Relaxed structures: C2/m TaTe2(20-1) on R-3 La4Ti3O12(01-12)

3 cells of TaTe2(20-1) on 2 of La4Ti3O12(01-12), with [132] along [20-2-1]; the film is strained by −0.2% and −3.3% in the plane and +1.6% along its normal. The learned potential PET-MAD placed the film on the substrate, for up to three pairs of terminations. DFT then relaxed up to 6 Å on each side of the interface, with the rest of the substrate held and the rest of the film rigid, and the same atoms of each slab alone.

The interface (32 La, 96 O, 18 Ta, 36 Te and 24 Ti atoms), relaxed in r2SCAN+rVV10:
206
Lattice="5.5496 9.2656 0 -5.5496 9.2656 0 0 0 44.8" pbc="T T F"
O -2.585 5.258 7.224
O 2.965 5.258 7.224
La -0.219 4.856 7.396
La -0.219 14.122 7.396
O -4.189 9.632 7.635
O 1.361 9.632 7.635
O -0.252 7.107 7.785
La -2.699 7.782 7.824
La 2.85 7.782 7.824
O -0.252 16.372 7.785
O 1.335 3.07 8.137
O -1.474 9.775 8.067
O 4.075 9.775 8.067
O 1.335 12.335 8.137
Ti 0.105 1.399 8.281
Ti 0.105 10.665 8.281
O -1.3 3.152 8.665
O -1.3 12.417 8.665
Ti -2.913 13.516 8.83
Ti 2.637 13.516 8.83
O 1.121 5.405 9.294
O 1.121 14.671 9.294
O -1.516 5.636 9.654
Ti 0.01 7.055 9.657
O -1.516 14.902 9.654
Ti 0.01 16.32 9.657
O -3.917 7.982 9.815
O 1.632 7.982 9.815
O 0.388 1.333 10.09
La -2.729 10.332 10.111
La 2.821 10.332 10.111
O 0.388 10.599 10.09
O -1.25 8.24 10.342
O 4.3 8.24 10.342
O -3.091 12.949 10.741
O 2.458 12.949 10.741
La -0.028 3.7 10.859
La -0.028 12.966 10.859
La -2.771 6.513 11.521
La 2.779 6.513 11.521
O 0.309 6.502 11.624
O 0.309 15.767 11.624
O -1.53 11.248 12.014
O 4.02 11.248 12.014
La 0 9.224 12.234
La 0 18.489 12.234
O -3.141 8.928 12.304
O 2.409 8.928 12.304
O 1.173 2.216 12.574
O 1.173 11.481 12.574
O -1.226 4.556 12.806
Ti -2.775 12.42 12.763
Ti 2.775 12.42 12.763
O -1.226 13.822 12.806
O 1.546 4.748 13.326
O 1.546 14.014 13.326
Ti 0 5.942 13.443
Ti 0 15.207 13.443
O -1.546 7.135 13.561
O 4.004 7.135 13.561
O -4.324 7.327 14.081
O 1.226 7.327 14.081
Ti -2.775 8.729 14.123
Ti 2.775 8.729 14.123
O -1.173 9.668 14.312
O 4.377 9.668 14.312
O -2.409 12.221 14.582
O 3.141 12.221 14.582
La 0 2.66 14.653
La 0 11.925 14.653
O -4.01 9.887 14.908
O 1.539 9.887 14.908
O -0.32 5.482 15.318
O -0.32 14.748 15.318
La -2.775 5.373 15.36
La 2.775 5.373 15.36
La 0 8.172 16.036
La 0 17.438 16.036
O -2.454 8.063 16.078
O 3.095 8.063 16.078
O 1.236 3.658 16.489
O 1.236 12.924 16.489
La -2.775 10.886 16.743
La 2.775 10.886 16.743
O -0.366 1.324 16.814
O -0.366 10.59 16.814
O -1.602 3.878 17.084
O -1.602 13.143 17.084
Ti 0 4.816 17.273
O 1.549 6.218 17.315
Ti 0 14.082 17.273
O 1.549 15.484 17.315
O -1.229 6.41 17.836
O -1.229 15.675 17.836
Ti -2.775 7.604 17.953
Ti 2.775 7.604 17.953
O -4.321 8.797 18.07
O 1.229 8.797 18.07
Ti 0 1.125 18.633
O -1.549 8.989 18.591
O 4.001 8.989 18.591
Ti 0 10.391 18.633
O -3.948 11.33 18.822
O 1.602 11.33 18.822
O 0.348 4.611 19.087
La -2.8 13.605 19.146
La 2.763 13.602 19.149
O 0.356 13.878 19.089
O -1.244 2.292 19.399
O -1.251 11.555 19.392
O 2.465 7.038 19.763
O -3.084 7.051 19.78
La -0.007 7.046 19.871
La -0.008 16.309 19.874
La -2.773 9.827 20.535
La 2.799 9.843 20.545
O 0.305 0.559 20.648
O 0.312 9.834 20.626
O -1.521 5.305 21.059
O -1.527 14.567 21.05
La -0.06 3.196 21.3
O -3.173 12.215 21.329
O 2.38 12.25 21.333
La -0.065 12.475 21.269
O 1.152 5.533 21.568
O 1.152 14.789 21.593
Ti 2.762 6.486 21.737
Ti -2.793 6.47 21.751
O -1.268 7.912 21.763
O 4.288 7.888 21.755
O -3.938 8.09 22.132
O 1.632 8.121 22.071
Ti 0.121 9.306 22.532
Ti -5.463 9.28 22.583
O -1.47 10.412 22.709
O 4.068 10.406 22.726
Ti -2.872 12.127 23.132
Ti 2.665 12.165 23.14
O -4.123 10.446 23.246
O 1.427 10.492 23.205
O -1.289 13.033 23.335
O -1.287 3.765 23.362
La -0.053 5.806 23.537
O -2.496 6.417 23.613
O 2.977 6.416 23.603
La -0.1 15.065 23.558
O 1.433 3.882 23.831
O 1.46 13.188 23.914
La -2.568 8.68 23.986
La 2.892 8.677 24.04
O -0.103 8.291 24.134
O -0.262 17.545 24.17
Te -2.599 11.081 26.651
Te -0.662 1.806 26.816
Te 1.168 4.844 26.878
Te -2.516 4.881 26.905
Te -4.405 8.014 26.896
Te 1.083 11.116 26.987
Te -0.681 14.103 27.024
Te -0.812 7.928 27.064
Te 2.984 7.956 27.427
Ta 1.343 2.675 28.767
Ta 2.94 5.479 28.847
Ta -0.58 5.693 28.823
Ta 0.778 9.148 28.815
Ta 5.176 9.233 28.812
Ta -2.679 9.318 28.792
Ta -1.117 11.911 28.781
Ta 3.178 12.088 28.76
Ta 1.315 15.281 28.787
Te 1.077 13.028 30.357
Te -0.718 16.195 30.426
Te -2.463 6.979 30.543
Te 3.005 9.971 30.472
Te 1.167 6.907 30.557
Te -0.641 3.75 30.663
Te -0.814 10.006 30.83
Te -4.354 10.037 30.853
Te -2.595 12.994 30.882
Te -0.657 1.7 33.837
Te -2.507 4.789 33.837
Te -4.356 7.877 33.837
Te 3.178 7.963 33.786
Te 1.328 11.051 33.786
Te -0.522 14.139 33.786
Te 1.299 4.841 34.333
Te -0.551 7.929 34.333
Te -2.401 11.018 34.333
Ta 3.525 6.08 35.731
Ta 1.675 9.169 35.731
Ta -0.175 12.257 35.731
Ta 4.992 8.936 35.793
Ta 3.142 12.025 35.793
Ta 1.293 15.113 35.793
Ta 0.889 2.521 35.857
Ta -0.961 5.61 35.857
Ta -2.81 8.698 35.857
Te 1.275 6.85 37.293
Te -0.575 9.938 37.293
Te -2.425 13.027 37.293
Te -0.594 3.737 37.807
Te -2.444 6.825 37.807
Te -4.293 9.914 37.807
Te 3.212 9.979 37.752
Te 1.362 13.068 37.752
Te -0.488 16.157 37.752

The strained slab of C2/m TaTe2(20-1) alone (18 Ta and 36 Te atoms), relaxed in r2SCAN+rVV10:
54
Lattice="5.5496 9.2656 0 -5.5496 9.2656 0 0 0 24" pbc="T T F"
Te -0.808 1.597 6.509
Te 1.008 4.609 6.495
Te -2.598 4.658 6.537
Te -4.54 7.818 6.514
Te -2.759 10.876 6.499
Te -0.983 7.687 6.723
Te 2.857 7.745 7.044
Te 1.008 10.833 7.046
Te -0.829 13.934 7.004
Ta 1.387 15.157 8.429
Ta 1.004 2.582 8.54
Ta -0.662 5.414 8.538
Ta -2.872 9.011 8.529
Ta 5.064 9.011 8.507
Ta 3.266 12.01 8.511
Ta 2.481 5.417 8.598
Ta 0.634 8.545 8.63
Ta -1.259 11.67 8.593
Te 0.988 12.872 9.997
Te -0.855 15.941 10.003
Te 2.83 9.762 10.064
Te -2.544 6.753 10.316
Te 0.982 6.621 10.549
Te -0.935 9.756 10.53
Te -0.77 3.58 10.551
Te -4.521 9.825 10.551
Te -2.744 12.824 10.574
Te 3.075 7.778 13.429
Te 1.225 10.866 13.429
Te -0.625 13.955 13.429
Te -0.76 1.516 13.48
Te -2.61 4.604 13.48
Te -4.46 7.693 13.48
Te 1.196 4.656 13.976
Te -0.654 7.745 13.976
Te -2.504 10.833 13.976
Ta 3.422 5.896 15.374
Ta 4.889 8.752 15.436
Ta 1.572 8.984 15.374
Ta 3.039 11.84 15.436
Ta -0.278 12.073 15.374
Ta 1.189 14.929 15.436
Ta 0.786 2.337 15.5
Ta -1.064 5.425 15.5
Ta -2.914 8.514 15.5
Te 1.172 6.665 16.936
Te -0.678 9.754 16.936
Te -2.528 12.842 16.936
Te 3.109 9.795 17.396
Te 1.259 12.883 17.396
Te -0.591 15.972 17.396
Te -0.697 3.552 17.45
Te -2.547 6.64 17.45
Te -4.397 9.729 17.45
